Relaxed structures: Pnma PrScO3(001) on Fm-3m Mg2Sn(110)

2 cells of PrScO3(001) on 3 of Mg2Sn(110), with [010] along [1-1-2]; the film is strained by +2.7% and +0.5% in the plane and −0.9% along its normal. The learned potential PET-MAD placed the film on the substrate, for up to three pairs of terminations. DFT then relaxed up to 6 Å on each side of the interface, with the rest of the substrate held and the rest of the film rigid, and the same atoms of each slab alone.

The interface (60 Mg, 84 O, 28 Pr, 28 Sc and 30 Sn atoms), relaxed in r2SCAN+rVV10:
230
Lattice="4.7641 6.7374 0 -9.5282 6.7374 0 0 0 56" pbc="T T F"
Sn -2.38 3.37 7.029
Sn -7.144 10.107 7.029
Sn -2.38 10.107 7.029
Mg 0.003 1.825 7.314
Mg -4.761 4.908 7.315
Mg 0.003 4.908 7.315
Mg -4.761 8.563 7.314
Mg 0.003 8.563 7.314
Mg -4.761 11.646 7.315
Sn -0.001 0 9.524
Mg -2.381 1.732 9.497
Mg -2.379 5.004 9.495
Mg 2.385 5.004 9.495
Sn -4.766 6.738 9.524
Sn -0.001 6.738 9.524
Mg -7.146 8.47 9.497
Mg -2.381 8.47 9.497
Mg -2.379 11.741 9.495
Mg 0 1.684 11.92
Sn -2.382 3.369 11.92
Sn 2.382 3.369 11.92
Mg -4.764 5.053 11.92
Mg 0 5.053 11.92
Mg -4.764 8.422 11.92
Mg 0 8.422 11.92
Sn -2.382 10.106 11.92
Mg -4.764 11.79 11.92
Sn 0 0 14.302
Mg -2.382 1.684 14.302
Mg -7.146 5.053 14.302
Mg -2.382 5.053 14.302
Mg 2.382 5.053 14.302
Sn -4.764 6.737 14.302
Sn 0 6.737 14.302
Mg -7.146 8.422 14.302
Mg -2.382 8.422 14.302
Mg 0 1.684 16.684
Sn -2.382 3.369 16.684
Sn 2.382 3.369 16.684
Mg -4.764 5.053 16.684
Mg 0 5.053 16.684
Mg -4.764 8.422 16.684
Mg 0 8.422 16.684
Sn -2.382 10.106 16.684
Mg -4.764 11.79 16.684
Sn 0 0 19.067
Mg -2.382 1.684 19.067
Mg -7.146 5.053 19.067
Mg -2.382 5.053 19.067
Mg 2.382 5.053 19.067
Sn -4.764 6.737 19.067
Sn 0 6.737 19.067
Mg -7.146 8.422 19.067
Mg -2.382 8.422 19.067
Mg 0 1.684 21.449
Sn -2.382 3.369 21.449
Sn 2.382 3.369 21.449
Mg -4.764 5.053 21.449
Mg 0 5.053 21.449
Mg -4.764 8.422 21.449
Mg 0 8.422 21.449
Sn -2.382 10.106 21.449
Mg -4.764 11.79 21.449
Sn 0 0 23.831
Mg -2.382 1.684 23.831
Mg -7.146 5.053 23.831
Mg -2.382 5.053 23.831
Mg 2.382 5.053 23.831
Sn -4.764 6.737 23.831
Sn 0 6.737 23.831
Mg -7.146 8.422 23.831
Mg -2.382 8.422 23.831
Mg -0.021 1.84 26.037
Mg -4.763 11.845 26.105
Mg -4.795 5.031 26.214
Mg -4.815 8.402 26.201
Sn -2.419 10.129 26.238
Sn -2.434 3.351 26.272
Sn 2.399 3.409 26.274
Mg -0.003 5.056 26.291
Mg 0.019 8.354 26.293
Sn -0.09 0.265 28.246
Mg -2.428 8.37 28.393
Mg -2.481 5.044 28.559
Sn -4.834 6.659 28.574
Mg -7.193 8.292 28.553
Mg 3.204 4.809 28.682
Sn -0.053 6.572 28.73
Mg -2.607 11.926 28.746
Mg 2.222 8.296 28.824
O -2.399 9.178 30.143
O -5.557 10.97 30.416
O -2.79 4.707 30.474
O -7.446 8.274 30.514
O 1.906 8.695 30.818
O -2.637 11.967 30.793
Pr -0.316 10.271 31.057
Pr -2.782 6.955 31.309
Sc -3.801 10.175 31.315
Pr -9.38 6.635 31.414
Sc -6.158 6.963 31.364
Sc -1.546 3.516 31.494
Pr 1.958 3.606 31.479
Sc 1.051 6.886 31.465
O -0.01 5.01 31.917
O -4.695 8.363 31.972
O -0.21 2.101 32.444
O -4.958 5.473 32.421
O 2.682 6.204 32.439
O -2.061 9.751 32.649
O 0.236 7.812 33.001
O -4.443 11.283 33.034
O -7.331 7.155 33.054
O -2.437 3.802 33.208
O -2.409 6.732 33.611
O -7.128 10.08 33.675
Pr -7.055 4.99 34.041
Sc -3.758 5.141 34.136
Pr 2.423 8.333 34.089
Sc 0.998 1.77 34.161
Sc 3.437 5.167 34.166
Sc -1.369 8.569 34.153
Pr -0.459 5.341 34.273
Pr -5.154 8.687 34.285
O -5.076 3.598 34.75
O 4.391 6.985 34.714
O -0.095 3.148 35.313
O 1.736 5.804 35.271
O -4.878 6.514 35.293
O -3.036 9.116 35.331
O -2.477 4.845 35.785
O -0.669 7.439 35.8
O -7.241 8.214 35.785
O -5.433 10.807 35.8
O 2.033 8.658 36.359
O -2.731 12.027 36.359
Pr 1.986 3.626 36.839
Pr -2.778 6.995 36.839
Sc -1.376 3.497 36.938
Sc -6.14 6.866 36.938
Sc 1.004 6.864 36.938
Sc -3.76 10.233 36.938
Pr -4.739 3.365 37.04
Pr -9.503 6.734 37.04
O -0.025 5.07 37.517
O -4.789 8.438 37.517
O -0.279 2.147 38.094
O -5.043 5.516 38.094
O 2.679 6.287 38.081
O -2.085 9.656 38.081
O -2.663 3.833 38.558
O -7.427 7.202 38.558
O 0.295 7.971 38.575
O -4.469 11.34 38.575
O 2.355 3.387 39.138
O -2.409 6.756 39.138
Pr -2.359 1.683 39.617
Pr -7.123 5.051 39.617
Sc 1.006 1.812 39.717
Sc -3.758 5.181 39.717
Sc 3.386 5.179 39.718
Sc -1.378 8.548 39.718
Pr -0.396 5.313 39.815
Pr -5.16 8.682 39.815
O 4.414 6.974 40.297
O -0.351 10.343 40.297
O -0.095 3.161 40.87
O 1.713 5.761 40.856
O -4.859 6.529 40.87
O -3.051 9.13 40.856
O -2.477 4.845 41.343
O -7.241 8.214 41.343
O -0.669 7.439 41.358
O -5.433 10.807 41.358
O 2.033 8.658 41.917
O -2.731 12.027 41.917
Pr 1.986 3.626 42.397
Pr -2.778 6.995 42.397
Sc -1.376 3.497 42.496
Sc -6.14 6.866 42.496
Sc 1.004 6.864 42.496
Sc -3.76 10.233 42.496
Pr -4.739 3.365 42.598
Pr -9.503 6.734 42.598
O -0.025 5.07 43.075
O -4.789 8.438 43.075
O 2.679 6.287 43.639
O -2.085 9.656 43.639
O -0.279 2.147 43.652
O -5.043 5.516 43.652
O -2.668 3.832 44.121
O -7.433 7.201 44.121
O 0.274 7.97 44.128
O -4.49 11.338 44.128
O 2.346 3.396 44.757
O -2.418 6.764 44.757
Pr -2.353 1.666 45.198
Pr -7.117 5.035 45.198
Sc 1.01 1.82 45.303
Sc -3.754 5.188 45.303
Sc 3.391 5.18 45.296
Sc -1.373 8.548 45.296
Pr -0.447 5.369 45.41
Pr -5.211 8.737 45.41
O -0.377 0.27 45.859
O -5.141 3.639 45.859
O -0.318 3.115 46.281
O 1.725 6.002 46.273
O -5.082 6.484 46.281
O -3.039 9.37 46.273
O -2.539 4.85 46.98
O -0.653 7.514 46.977
O -7.303 8.219 46.98
O -5.417 10.883 46.977
O -2.799 1.981 47.844
O -7.563 5.35 47.844
Sc -1.222 3.425 48.007
Sc -5.986 6.794 48.007
Sc 1.13 6.752 48.001
Sc -3.634 10.12 48.001
Pr -0.096 0.073 48.144
Pr -4.86 3.442 48.144
Pr 2 3.645 48.193
Pr -2.764 7.014 48.193
O -0.005 5.06 48.348
O -4.769 8.428 48.348
O 0.152 2.235 48.925
O -4.612 5.604 48.925
O 2.709 5.851 48.92
O -2.055 9.22 48.92

The strained slab of Pnma PrScO3(001) alone (84 O, 28 Pr and 28 Sc atoms), relaxed in r2SCAN+rVV10:
140
Lattice="4.7641 6.7374 0 -9.5282 6.7374 0 0 0 32" pbc="T T F"
O -2.94 4.795 6.847
O -7.705 8.163 6.847
O -0.749 7.892 6.85
O -5.513 11.261 6.851
O 1.981 8.69 7.41
O -2.784 12.059 7.41
Pr 2.028 3.607 7.617
Pr -2.736 6.975 7.617
Sc -1.58 3.594 7.736
Sc -6.344 6.963 7.736
Sc 0.836 7.009 7.742
Pr 0.012 10.084 7.667
Sc -3.928 10.378 7.742
Pr -4.752 13.453 7.666
O 0.012 5.03 7.966
O -4.752 8.399 7.966
O -0.27 2.175 8.775
O -5.034 5.544 8.774
O 2.611 6.247 8.776
O -2.153 9.616 8.776
O -2.514 3.874 9.459
O -7.278 7.243 9.459
O 0.259 7.792 9.467
O -4.505 11.161 9.468
O 2.357 3.372 9.865
O -2.407 6.741 9.865
Pr 2.438 8.369 10.301
Pr -2.326 11.738 10.301
Sc 0.958 1.838 10.436
Sc -3.806 5.207 10.436
Sc 3.335 5.204 10.446
Sc -1.429 8.573 10.446
Pr -0.461 5.366 10.536
Pr -5.225 8.735 10.536
O 4.377 6.998 10.974
O -0.387 10.367 10.974
O -0.121 3.203 11.595
O 1.682 5.773 11.59
O -4.885 6.572 11.595
O -3.082 9.142 11.59
O -2.52 4.875 12.065
O -0.713 7.469 12.08
O -7.284 8.243 12.065
O -5.477 10.837 12.08
O 1.989 8.688 12.639
O -2.775 12.057 12.639
Pr 1.942 3.656 13.119
Pr -2.822 7.025 13.119
Sc -1.42 3.527 13.218
Sc -6.184 6.896 13.218
Sc 0.96 6.894 13.218
Sc -3.804 10.263 13.218
Pr -0.019 0.026 13.32
Pr -4.783 3.395 13.32
O -0.069 5.1 13.797
O -4.833 8.468 13.797
O -0.323 2.177 14.374
O -5.087 5.546 14.374
O 2.635 6.317 14.361
O -2.129 9.686 14.361
O -2.707 3.863 14.838
O -7.471 7.232 14.838
O 0.251 8.001 14.855
O -4.513 11.37 14.855
O 2.311 3.417 15.418
O -2.453 6.786 15.418
Pr -2.403 1.713 15.897
Pr -7.167 5.081 15.897
Sc 0.962 1.842 15.996
Sc -3.802 5.211 15.996
Sc 3.342 5.209 15.998
Sc -1.422 8.578 15.998
Pr -0.44 5.343 16.095
Pr -5.204 8.712 16.095
O 4.37 7.004 16.577
O -0.394 10.373 16.577
O 1.669 5.791 17.136
O -3.095 9.159 17.136
O -0.139 3.191 17.15
O -4.903 6.559 17.15
O -2.52 4.875 17.623
O -0.713 7.469 17.638
O -7.284 8.243 17.623
O -5.477 10.837 17.638
O 1.989 8.688 18.197
O -2.775 12.057 18.197
Pr 1.942 3.656 18.677
Pr -2.822 7.025 18.677
Sc -1.42 3.527 18.776
Sc -6.184 6.896 18.776
Sc 0.96 6.894 18.776
Sc -3.804 10.263 18.776
Pr -0.019 0.026 18.878
Pr -4.783 3.395 18.878
O -0.069 5.1 19.355
O -4.833 8.468 19.355
O -0.323 2.177 19.932
O -5.087 5.546 19.932
O 2.635 6.317 19.919
O -2.129 9.686 19.919
O -2.712 3.862 20.401
O -7.476 7.231 20.401
O 0.231 8 20.408
O -4.534 11.368 20.408
O 2.303 3.425 21.037
O -2.461 6.794 21.037
Pr -2.397 1.696 21.478
Pr -7.161 5.065 21.478
Sc 0.966 1.849 21.583
Sc -3.798 5.218 21.583
Sc 3.347 5.21 21.576
Sc -1.417 8.578 21.576
Pr -0.491 5.399 21.69
Pr -5.255 8.767 21.69
O -0.421 0.3 22.139
O -5.185 3.669 22.139
O -0.362 3.145 22.561
O 1.681 6.032 22.553
O -5.126 6.514 22.561
O -3.083 9.4 22.553
O -2.583 4.88 23.26
O -0.697 7.544 23.257
O -7.347 8.249 23.26
O -5.461 10.913 23.257
O -2.843 2.011 24.124
O -7.607 5.38 24.124
Sc -1.266 3.455 24.287
Sc -6.03 6.824 24.287
Sc 1.086 6.782 24.281
Sc -3.678 10.15 24.281
Pr -0.14 0.103 24.424
Pr -4.904 3.472 24.424
Pr 1.956 3.675 24.473
Pr -2.808 7.044 24.473
O -0.049 5.09 24.628
O -4.813 8.458 24.628
O 0.108 2.265 25.205
O -4.656 5.634 25.205
O 2.665 5.881 25.2
O -2.099 9.25 25.2
